Relaxed crystal structures

NiF4 (C2/m), relaxed in r2SCAN:
{"group": "C2/m", "cell": {"a": 9.824, "b": 5.106, "c": 4.521, "beta": 90.87}, "sites": [["Ni", "2a", 0, 0, 0], ["Ni", "2d", 0, 0.5, 0.5], ["F", "4i", 0.148, 0, 0.7922], ["F", "4i", 0.3479, 0, 0.3125], ["F", "8j", 0.0748, 0.2457, 0.2366]]}

NiF3 (P312), relaxed in r2SCAN:
{"group": "P312", "cell": {"a": 4.632, "c": 4.367}, "sites": [["Ni", "1a", 0, 0, 0], ["Ni", "1d", "1/3", "2/3", 0.5], ["F", "6l", 0.3356, 0.3506, 0.2608]]}

NiF4 (C2/m), relaxed in r2SCAN:
{"group": "C2/m", "cell": {"a": 9.84, "b": 5.19, "c": 4.562, "beta": 88.9}, "sites": [["Ni", "2a", 0, 0, 0], ["Ni", "2d", 0, 0.5, 0.5], ["F", "4i", 0.1468, 0, 0.7799], ["F", "4i", 0.3448, 0, 0.3242], ["F", "8j", 0.0744, 0.2424, 0.2263]]}

NiF3 (P312), relaxed in r2SCAN:
{"group": "P312", "cell": {"a": 5.005, "c": 4.71}, "sites": [["Ni", "1a", 0, 0, 0], ["Ni", "1c", "1/3", "2/3", 0], ["F", "6l", 0.3196, 0.3626, 0.2113]]}

Ni2F7 (I4/mmm), relaxed in r2SCAN:
{"group": "I4/mmm", "cell": {"a": 3.684, "c": 15.804}, "sites": [["Ni", "4e", 0, 0, 0.1172], ["F", "2a", 0, 0, 0], ["F", "4e", 0, 0, 0.225], ["F", "8g", 0, 0.5, 0.1111]]}
